Relaxed surfaces of GaCl3 (C2/m)

Miller indices refer to the conventional cell with roughly a = 11.8 Å, b = 6.8 Å, c = 7.0 Å, beta = 125.7°. A slab's termination, or an adsorbate's site, needn't be the most stable one. Unless it was free, the lattice is the bulk crystal's, which may come from another functional.

A (20-1) slab (18 Cl and 6 Ga atoms), relaxed in r2SCAN+rVV10:
24
Lattice="6.8824 0 0 -3.4976 5.9275 0 0 0 30.2894" pbc="T T F"
Cl -1.779 4.946 6.961
Cl 4.108 1.584 8.553
Ga -2.234 5.206 8.997
Cl 0.707 1.475 9.443
Cl 2.474 4.569 9.443
Ga 5.458 0.814 10.004
Cl -0.976 4.487 10.555
Cl 5.118 1.007 12.072
Cl 1.773 2.918 12.578
Cl -2.617 5.424 14.155
Ga 1.38 3.142 14.635
Cl -0.771 2.495 15.145
Cl 0.844 5.324 15.145
Ga -1.307 4.676 15.654
Cl 2.69 2.394 16.134
Cl -1.699 4.901 17.712
Cl 5.335 0.884 18.218
Cl 1.049 3.331 19.735
Ga 4.995 1.078 20.286
Cl 2.864 0.416 20.847
Cl 4.482 3.25 20.847
Ga 2.307 2.613 21.292
Cl 6.345 0.307 21.736
Cl 1.852 2.873 23.328

A (110) slab (18 Cl and 6 Ga atoms), relaxed in r2SCAN+rVV10:
24
Lattice="6.8824 0 0 3.3483 5.9856 0 0 0 28.7537" pbc="T T F"
Cl 1.848 2.033 7.028
Cl 9.506 5.552 7.485
Cl 6.059 4.526 7.915
Ga 1.435 0.229 8.038
Ga 8.895 5.787 9.688
Cl 4.216 1.446 9.902
Cl 0.785 0.56 10.207
Cl 8.557 3.935 10.63
Cl 5.156 4.029 12.547
Cl 2.594 1.489 13.048
Cl 6.044 0.522 13.347
Ga 4.742 2.196 13.498
Ga 2.028 1.801 15.256
Cl 7.608 3.475 15.406
Cl 4.176 2.508 15.705
Cl 4.962 5.954 16.207
Cl 5.096 0.062 18.123
Cl 5.985 3.437 18.547
Cl 2.554 2.552 18.852
Ga 8.105 4.196 19.066
Ga 5.335 3.768 20.715
Cl 4.059 5.456 20.838
Cl 7.494 4.431 21.268
Cl 4.922 1.964 21.725

A (11-1) slab (18 Cl and 6 Ga atoms), relaxed in r2SCAN+rVV10:
24
Lattice="6.8824 0 0 -0.0365 6.8584 0 0 0 27.3916" pbc="T T F"
Cl 4.157 0.148 7.138
Cl 0.693 6.165 7.618
Cl 1.702 2.756 8.237
Ga 5.447 6.139 8.547
Ga 1.364 0.893 9.158
Cl 5.094 4.247 9.404
Cl 6.127 0.841 10.091
Cl 2.676 0.047 10.604
Cl 0.838 3.417 11.905
Cl 4.285 2.602 12.498
Cl 5.253 6.057 13.131
Ga 2.141 2.555 13.346
Ga 4.854 4.202 14.046
Cl 1.743 0.701 14.26
Cl 2.71 4.155 14.894
Cl 6.157 3.34 15.487
Cl 4.319 6.71 16.787
Cl 0.868 5.916 17.301
Cl 1.901 2.51 17.987
Ga 5.631 5.864 18.234
Ga 1.548 0.618 18.844
Cl 5.293 4.001 19.154
Cl 6.302 0.592 19.774
Cl 2.838 6.609 20.254

A (31-2) slab (24 Cl and 8 Ga atoms), relaxed in r2SCAN+rVV10:
32
Lattice="6.8824 0 0 3.461 11.3366 0 0 0 26.162" pbc="T T F"
Cl 1.711 2.198 6.947
Cl 7.529 10.593 7.101
Cl 4.131 10.161 7.868
Ga 1.302 0.922 8.569
Ga 8.89 10.528 8.724
Cl 6.029 1.314 9.338
Cl 5.22 7.321 9.88
Cl 7.684 4.368 10.02
Cl 2.567 0.776 10.273
Cl 8.597 9.261 10.382
Cl 4.266 3.949 10.847
Ga 4.833 6.079 11.534
Ga 2.135 4.255 11.672
Cl 2.688 6.39 12.323
Cl 5.259 1.087 12.834
Cl 4.357 9.487 12.953
Cl 6.136 5.943 13.209
Cl 1.772 3.006 13.328
Cl 7.804 9.04 13.838
Ga 8.358 11.175 14.49
Ga 5.659 9.351 14.628
Cl 2.765 0.144 15.315
Cl 1.896 6.169 15.78
Cl 4.465 3.318 15.889
Cl 9.691 11.062 16.142
Cl 5.273 8.109 16.282
Cl 1.002 2.78 16.824
Ga 1.602 4.902 17.438
Ga 5.73 3.171 17.593
Cl 6.362 5.269 18.294
Cl 2.964 4.837 19.06
Cl 5.321 1.896 19.215

A (010) slab (18 Cl and 6 Ga atoms), relaxed in r2SCAN+rVV10:
24
Lattice="6.9511 0 0 0.0473 9.6903 0 0 0 24.056" pbc="T T F"
Cl 0 0 7.03
Cl 6.068 3.112 8.605
Cl 0.93 6.578 8.605
Ga 0.518 1.543 8.684
Cl 2.608 1.879 8.684
Cl 4.391 7.811 8.684
Ga 6.48 8.148 8.684
Cl 0 0 10.302
Cl 3.499 4.845 10.397
Cl 4.369 1.715 12.028
Cl 0.884 2.975 12.028
Ga 2.988 3.305 12.028
Ga 4.01 6.385 12.028
Cl 6.114 6.715 12.028
Cl 2.629 7.976 12.028
Cl 3.499 4.845 13.659
Cl 0 0 13.754
Ga 0.518 1.543 15.372
Cl 2.608 1.879 15.372
Cl 4.391 7.811 15.372
Ga 6.48 8.148 15.372
Cl 6.068 3.112 15.451
Cl 0.93 6.578 15.451
Cl 0 0 17.026

A (31-1) slab (24 Cl and 8 Ga atoms), relaxed in r2SCAN+rVV10:
32
Lattice="6.8824 0 0 -0.1492 9.741 0 0 0 29.5624" pbc="T T F"
Cl 1.839 0.541 7.034
Cl 5.955 8.622 8.862
Ga 1.241 9.462 8.92
Cl 4.149 1.807 9.745
Cl 2.487 8.043 9.882
Cl 0.726 1.325 10.427
Cl 5.173 5.472 10.407
Ga 5.51 0.363 10.51
Cl 2.542 3.74 12.217
Ga 4.712 4.521 12.228
Cl 5.06 9.14 12.357
Cl 5.979 3.043 13.081
Cl 0.691 6.669 13.156
Cl 1.779 0.595 13.838
Ga 2.015 5.195 13.925
Cl 4.156 6.04 13.862
Ga 1.257 9.31 15.638
Cl 1.642 4.169 15.725
Cl 5.998 8.465 15.7
Cl 2.582 7.836 16.406
Cl 4.324 1.721 16.482
Cl 5.094 5.365 17.206
Ga 5.591 0.243 17.334
Cl 0.88 1.024 17.346
Cl 2.696 3.439 19.136
Ga 4.794 4.401 19.052
Cl 4.981 9.033 19.155
Cl 0.785 6.462 19.68
Cl 6.155 2.956 19.817
Ga 2.031 5.042 20.642
Cl 4.2 5.883 20.7
Cl 1.582 4.223 22.528

A (11-2) slab (24 Cl and 8 Ga atoms), relaxed in r2SCAN+rVV10:
32
Lattice="6.8585 0 0 -3.4251 11.3474 0 0 0 28.4241" pbc="T T F"
Cl -0.133 4.525 7.039
Ga 0.749 5.158 8.844
Cl 0.711 7.467 8.964
Cl 2.612 4.428 9.514
Cl 4.136 8.048 10.022
Cl -0.088 10.734 10.035
Cl -0.798 5.022 10.546
Ga -0.848 7.33 10.654
Ga 0.813 11.291 11.87
Cl 4.25 2.264 11.959
Cl 0.04 7.873 12.51
Cl 2.705 10.594 12.482
Cl 3.491 5.623 12.946
Cl 0.814 2.919 12.959
Ga 2.671 2.186 13.627
Cl -0.734 11.222 13.555
Ga 4.362 6.2 14.797
Cl -2.516 8.512 14.869
Cl 3.542 2.763 15.478
Cl -0.639 5.467 15.465
Cl 0.135 0.513 15.914
Cl 0.904 9.14 15.942
Cl 2.784 6.123 16.465
Ga 2.795 8.443 16.554
Ga 1.023 1.056 17.77
Cl 0.973 3.365 17.878
Cl 2.898 0.338 18.402
Cl 3.697 8.999 18.389
Cl 4.421 3.958 18.91
Cl 6.323 0.919 19.46
Ga -0.574 3.228 19.58
Cl 0.308 3.861 21.385

A (111) slab (24 Cl and 8 Ga atoms), relaxed in r2SCAN+rVV10:
32
Lattice="6.8585 0 0 0.1018 9.7416 0 0 0 29.4955" pbc="T T F"
Cl 0.11 1.893 7.08
Cl 4.304 9.261 7.757
Ga 6.046 0.411 8.259
Cl 0.843 8.517 8.779
Cl 6.008 1.106 10.457
Cl 3.462 6.866 10.554
Ga 0.939 9.341 10.924
Cl 0.872 4.287 11.154
Cl 2.606 0.67 11.323
Ga 2.622 5.314 11.727
Cl 4.287 3.758 12.166
Cl 0.157 7.872 12.247
Cl 6.787 1.836 13.895
Cl 2.601 5.918 13.934
Ga 4.299 4.414 14.371
Cl 4.305 9.026 14.642
Cl 6.08 5.429 14.854
Ga 5.985 0.299 15.125
Cl 3.497 2.877 15.601
Cl 0.926 8.537 15.562
Cl 3.37 6.583 17.248
Cl 5.996 0.955 17.33
Ga 0.904 9.141 17.769
Cl 0.82 4.043 18.173
Cl 2.553 0.427 18.342
Ga 2.588 5.113 18.572
Cl 6.923 7.589 18.942
Cl 4.276 3.607 19.039
Cl 2.684 5.937 20.716
Ga 4.238 4.302 21.236
Cl 6.081 5.194 21.738
Cl 3.315 2.82 22.416

A (10-1) slab (24 Cl and 8 Ga atoms), relaxed in r2SCAN+rVV10:
32
Lattice="6.8259 0 0 0 9.6904 0 0 0 29.6631" pbc="T T F"
Cl 0 1.965 7.005
Cl 0 6.48 8.698
Ga 0 1.495 9.057
Cl 1.636 9.621 9.511
Cl 5.19 9.621 9.511
Ga 0 8.083 10.057
Cl 0 2.991 10.545
Cl 3.413 6.705 10.501
Cl 3.413 1.693 12.17
Cl 0 7.817 12.166
Ga 3.413 6.368 12.6
Cl 1.782 4.819 13.086
Cl 5.044 4.819 13.086
Ga 3.413 3.264 13.573
Cl 0 1.868 13.991
Cl 3.413 7.944 13.996
Cl 3.413 2.927 15.672
Cl 0 6.541 15.667
Ga 0 1.531 16.09
Cl 1.631 9.666 16.577
Cl 5.195 9.666 16.577
Ga 0 8.117 17.063
Cl 0 3.101 17.493
Cl 3.413 6.668 17.497
Cl 3.413 1.804 19.118
Cl 0 7.78 19.162
Ga 3.413 6.401 19.606
Cl 1.777 4.863 20.152
Cl 5.049 4.863 20.152
Ga 3.413 3.299 20.606
Cl 3.413 8.005 20.965
Cl 3.413 2.83 22.658

A (100) slab (18 Cl and 6 Ga atoms), relaxed in r2SCAN+rVV10:
24
Lattice="6.9511 0 0 0 6.8259 0 0 0 29.9735" pbc="T T F"
Cl 6.333 0 6.941
Cl 2.727 0 8.547
Ga 0.621 0 8.641
Cl 6.864 1.637 10.115
Cl 6.864 5.188 10.115
Ga 6.416 0 11.675
Cl 2.598 3.413 11.839
Cl 4.333 0 12.085
Cl 6.07 3.413 13.123
Cl 0.901 0 13.214
Ga 3.967 3.413 13.442
Cl 3.452 1.786 14.987
Cl 3.452 5.04 14.987
Ga 2.936 3.413 16.532
Cl 6.002 0 16.759
Cl 0.834 3.413 16.851
Cl 2.571 0 17.889
Cl 4.305 3.413 18.134
Ga 0.488 0 18.299
Cl 0.039 1.637 19.859
Cl 0.039 5.188 19.859
Ga 6.282 0 21.332
Cl 4.176 0 21.427
Cl 0.571 0 23.033

A (001) slab (18 Cl and 6 Ga atoms), relaxed in r2SCAN+rVV10:
24
Lattice="6.8585 0 0 -3.4618 5.9207 0 0 0 31.7246" pbc="T T F"
Cl -0.048 3.962 7.038
Ga 0.841 3.452 8.877
Cl 2.666 2.405 9.029
Cl -0.741 2.472 10.245
Cl 0.889 5.313 10.245
Cl -2.583 5.416 11.304
Ga -0.768 4.375 11.54
Cl 3.539 1.904 12.65
Cl 0.034 3.915 13.452
Ga 4.368 1.429 14.55
Cl 6.187 0.385 14.744
Cl 2.724 0.493 15.862
Cl 4.346 3.32 15.862
Cl 0.883 3.428 16.981
Ga 2.702 2.384 17.175
Cl -3.284 5.819 18.272
Cl 3.531 1.909 19.074
Ga -2.482 5.358 20.185
Cl -0.667 4.317 20.421
Cl 0.953 1.341 21.479
Cl 2.72 4.421 21.479
Cl 4.404 1.408 22.696
Ga 6.229 0.361 22.848
Cl -3.202 5.772 24.686

A (201) slab (24 Cl and 8 Ga atoms), relaxed in r2SCAN+rVV10:
32
Lattice="6.8259 0 0 3.4129 11.4759 0 0 0 28.3215" pbc="T T F"
Cl 6.826 1.843 7.144
Cl 3.413 9.609 7.43
Ga 6.826 0.065 8.268
Cl 6.826 4.642 9.761
Cl 1.641 0.167 9.899
Cl 5.185 0.167 9.899
Cl 6.826 8.342 10.114
Ga 6.826 6.396 10.93
Ga 3.413 11.336 11.487
Cl 3.413 9.35 12.187
Cl 5.193 6.243 12.556
Cl 8.459 6.243 12.556
Cl 6.826 1.546 12.776
Cl 6.826 10.984 13.007
Cl 3.413 3.181 13.19
Ga 3.413 1.302 14.144
Ga 6.826 6.126 14.177
Cl 6.826 4.246 15.131
Cl 6.826 7.92 15.315
Cl 3.413 5.881 15.545
Cl 1.78 1.185 15.766
Cl 5.046 1.185 15.766
Cl 3.413 9.553 16.134
Ga 3.413 7.568 16.835
Ga 3.413 1.031 17.392
Cl 6.826 10.561 18.207
Cl 5.054 7.26 18.423
Cl 8.598 7.26 18.423
Cl 3.413 2.785 18.561
Ga 3.413 7.363 20.053
Cl 3.413 9.294 20.892
Cl 3.413 5.585 21.178

A (31-1) slab (24 Cl and 8 Ga atoms), relaxed in r2SCAN+rVV10 with the first 8 atoms held:
32
Lattice="6.8824 0 0 -0.1492 9.741 0 0 0 27.6665" pbc="T T F"
Cl 5.917 8.576 13.007
Ga 1.216 9.382 12.992
Cl 1.544 4.278 13.072
Cl 4.237 1.856 13.828
Cl 2.496 7.885 13.838
Cl 5.189 5.464 14.595
Ga 5.518 0.359 14.674
Cl 0.816 1.165 14.66
Cl 4.277 2.239 7.575
Cl 0.765 1.063 7.773
Cl 5.283 5.52 7.886
Ga 5.78 1.064 8.762
Ga 4.43 4.105 9.196
Cl 2.221 3.857 9.553
Cl 4.816 9.053 9.608
Cl 5.762 2.75 10.431
Cl 0.953 6.956 10.606
Cl 1.762 0.713 11.218
Cl 4.347 5.698 11.177
Ga 2.156 5.376 11.371
Ga 4.577 4.365 16.295
Cl 4.972 9.029 16.448
Cl 2.386 4.043 16.489
Cl 5.78 2.785 17.061
Cl 0.972 6.991 17.235
Cl 1.918 0.688 18.059
Cl 4.512 5.884 18.114
Ga 2.303 5.636 18.47
Ga 0.953 8.677 18.904
Cl 1.45 4.221 19.78
Cl 5.968 8.678 19.893
Cl 2.456 7.502 20.091

A (201) slab (24 Cl and 8 Ga atoms), relaxed in r2SCAN+rVV10 with the first 10 atoms held:
32
Lattice="6.8259 0 0 3.4129 11.4759 0 0 0 25.679" pbc="T T F"
Ga 3.413 1.3 11.206
Ga 6.826 6.128 11.538
Cl 6.826 4.199 12.424
Cl 6.826 7.934 12.693
Cl 1.768 1.126 12.839
Cl 5.058 1.126 12.839
Cl 3.413 5.795 12.986
Cl 3.413 9.53 13.255
Ga 3.413 7.601 14.141
Ga 3.413 0.953 14.473
Cl 1.894 0.13 6.864
Cl 6.922 4.599 7.225
Cl 6.891 8.324 7.443
Ga 6.891 6.403 8.304
Ga 4.528 11.213 8.783
Cl 3.561 9.383 9.255
Cl 7.143 1.433 9.851
Cl 5.221 6.286 9.915
Cl 8.499 6.314 9.971
Cl 6.717 10.921 10.078
Cl 3.576 3.153 10.248
Cl 6.663 10.576 15.431
Cl 3.522 2.808 15.601
Cl 8.566 7.415 15.707
Cl 6.508 0.82 15.828
Cl 5.017 7.443 15.764
Cl 6.678 4.346 16.424
Ga 5.711 2.516 16.895
Ga 3.348 7.326 17.375
Cl 3.347 5.405 18.236
Cl 3.317 9.13 18.454
Cl 4.932 2.122 18.815

A (11-2) slab (24 Cl and 8 Ga atoms), relaxed in r2SCAN+rVV10 with the first 10 atoms held:
32
Lattice="6.8585 0 0 -3.4251 11.3474 0 0 0 25.4702" pbc="T T F"
Ga -0.793 7.295 10.701
Ga 4.328 0.006 11.815
Cl 4.317 2.322 12.023
Cl 2.738 10.532 12.497
Cl 0.075 7.809 12.593
Cl 3.497 5.708 12.878
Cl 0.834 2.986 12.973
Cl -0.745 11.196 13.447
Ga 2.669 2.164 13.655
Ga 4.365 6.222 14.769
Cl -0.088 4.507 7.041
Cl 3.82 1.769 7.141
Cl 2.488 10.103 7.324
Ga 5.208 0.561 8.167
Ga 0.731 5.055 8.897
Cl 0.815 7.377 9.065
Cl -0.347 1.485 9.605
Cl 2.538 4.282 9.664
Cl 0.052 10.877 9.888
Cl 4.292 8.209 10.026
Cl -0.895 5.007 10.537
Cl -2.392 8.51 14.933
Cl -0.72 5.308 15.444
Cl 3.519 2.64 15.583
Cl 1.034 9.236 15.806
Cl 0.486 0.685 15.866
Cl 2.757 6.14 16.405
Ga 2.841 8.462 16.573
Ga 1.789 1.609 17.304
Cl 1.084 3.415 18.146
Cl 3.177 0.401 18.329
Cl 3.66 9.01 18.429

A (010) slab (18 Cl and 6 Ga atoms), relaxed in r2SCAN+rVV10 with the first 14 atoms held:
24
Lattice="6.9511 0 0 0.0473 9.6903 0 0 0 24.1788" pbc="T T F"
Cl 4.341 1.674 10.383
Cl 0.842 3.007 10.383
Ga 2.967 3.291 10.383
Ga 4.032 6.399 10.383
Cl 6.156 6.684 10.383
Cl 2.657 8.017 10.383
Cl 3.499 4.845 12.028
Cl 0 0 12.151
Ga 0.533 1.554 13.796
Cl 2.657 1.839 13.796
Cl 6.109 3.172 13.796
Cl 0.889 6.519 13.796
Cl 4.341 7.852 13.796
Ga 6.466 8.136 13.796
Cl 0.896 6.394 7.228
Cl 4.483 7.737 7.367
Ga 6.52 7.852 7.986
Cl 0.215 0.068 8.574
Cl 3.597 4.804 8.775
Cl 6.853 0.042 15.404
Cl 3.284 4.777 15.605
Ga 3.978 6.684 16.193
Cl 6.014 6.798 16.812
Cl 2.65 8.142 16.95

A (111) slab (24 Cl and 8 Ga atoms), relaxed in r2SCAN+rVV10 with the first 16 atoms held:
32
Lattice="6.8585 0 0 0.1018 9.7416 0 0 0 26.0547" pbc="T T F"
Cl 6.86 1.791 10.411
Cl 2.643 5.98 10.416
Ga 4.292 4.43 10.95
Cl 4.259 9.064 11.2
Cl 6.126 5.391 11.414
Ga 5.992 0.284 11.664
Cl 3.423 2.923 12.203
Cl 0.884 8.475 12.198
Cl 6.003 1.056 13.857
Cl 3.464 6.609 13.852
Ga 0.895 9.248 14.391
Cl 0.761 4.14 14.64
Cl 2.628 0.468 14.855
Ga 2.595 5.102 15.105
Cl 4.244 3.552 15.639
Cl 6.885 7.741 15.644
Cl 6.019 1.233 6.852
Cl 3.581 6.824 7.039
Cl 0.925 4.306 7.745
Cl 2.608 0.784 8.083
Ga 0.549 0.347 8.167
Ga 2.72 5.31 8.215
Cl 4.346 3.739 8.772
Cl 0.106 8.178 8.968
Cl 6.78 1.354 17.087
Cl 2.541 5.793 17.283
Ga 4.167 4.222 17.84
Ga 6.338 9.185 17.888
Cl 4.279 8.748 17.972
Cl 5.962 5.225 18.31
Cl 3.306 2.708 19.016
Cl 0.868 8.298 19.203

A (100) slab (18 Cl and 6 Ga atoms), relaxed in r2SCAN+rVV10 with the first 10 atoms held:
24
Lattice="6.9511 0 0 0 6.8259 0 0 0 28.4754" pbc="T T F"
Cl 3.452 1.768 11.815
Cl 3.452 5.058 11.815
Ga 2.919 3.413 13.369
Cl 6.062 0 13.489
Cl 0.795 3.413 13.654
Cl 2.61 0 14.822
Cl 4.294 3.413 14.987
Ga 0.485 0 15.106
Cl 6.904 1.645 16.66
Cl 6.904 5.181 16.66
Cl 6.92 1.748 6.794
Ga 6.297 1.142 8.715
Cl 2.408 3.601 8.706
Cl 4.283 0.399 8.894
Cl 5.95 3.387 9.836
Cl 0.72 0.241 10.07
Ga 3.803 3.383 10.248
Ga 6.552 0.03 18.228
Cl 2.684 3.171 18.405
Cl 4.405 0.026 18.639
Cl 6.073 3.014 19.581
Ga 4.058 2.271 19.761
Cl 0.997 6.638 19.77
Cl 3.436 1.665 21.681

A (20-1) slab (24 Cl and 8 Ga atoms), relaxed in r2SCAN+rVV10 with the first 12 atoms held:
32
Lattice="6.8824 0 0 -3.4976 5.9275 0 0 0 35.9246" pbc="T T F"
Ga 1.401 3.13 14.667
Cl -0.779 2.481 15.145
Cl 0.852 5.338 15.145
Ga -1.328 4.689 15.623
Cl 2.682 2.399 16.222
Cl -1.768 4.94 17.684
Cl 5.375 0.861 18.24
Cl 0.925 3.402 19.702
Ga 4.935 1.112 20.302
Cl 2.755 0.463 20.78
Cl 4.386 3.32 20.78
Ga 2.206 2.671 21.258
Cl -1.713 4.908 6.959
Cl 4.212 1.525 8.525
Ga -2.146 5.155 9.001
Cl 0.8 1.422 9.466
Cl 2.567 4.515 9.466
Ga 5.542 0.766 9.999
Cl -0.874 4.429 10.543
Cl 5.163 0.982 12.057
Cl 1.835 2.882 12.621
Cl -2.613 5.422 14.1
Cl 6.22 0.378 21.825
Cl 1.772 2.918 23.303
Cl -1.556 4.819 23.867
Cl 4.481 1.371 25.381
Ga -1.935 5.035 25.926
Cl 1.04 1.285 26.458
Cl 2.807 4.378 26.458
Ga 5.753 0.645 26.923
Cl -0.604 4.275 27.4
Cl 5.32 0.892 28.966

A (110) slab (24 Cl and 8 Ga atoms), relaxed in r2SCAN+rVV10 with the first 10 atoms held:
32
Lattice="6.8824 0 0 3.3483 5.9856 0 0 0 34.3341" pbc="T T F"
Ga 4.75 2.186 13.482
Ga 2.02 1.811 15.272
Cl 7.622 3.523 15.436
Cl 4.201 2.48 15.722
Cl 4.929 5.941 16.203
Cl 5.226 0.055 18.131
Cl 5.954 3.515 18.612
Cl 2.533 2.473 18.898
Ga 8.135 4.184 19.062
Ga 5.405 3.81 20.852
Cl 1.852 2.063 7.018
Cl 9.507 5.584 7.459
Cl 6.064 4.552 7.859
Ga 1.437 0.251 8.013
Ga 8.901 5.79 9.668
Cl 4.229 1.453 9.902
Cl 0.798 0.545 10.19
Cl 8.553 3.927 10.583
Cl 5.169 4.03 12.556
Cl 2.583 1.515 13.059
Cl 6.043 0.509 13.311
Cl 4.112 5.487 21.023
Cl 7.571 4.481 21.275
Cl 4.985 1.965 21.778
Cl 1.602 2.069 23.752
Cl 9.357 5.451 24.145
Cl 5.926 4.543 24.432
Ga 1.253 0.205 24.666
Ga 8.718 5.745 26.321
Cl 4.09 1.443 26.475
Cl 0.648 0.412 26.875
Cl 8.303 3.932 27.316
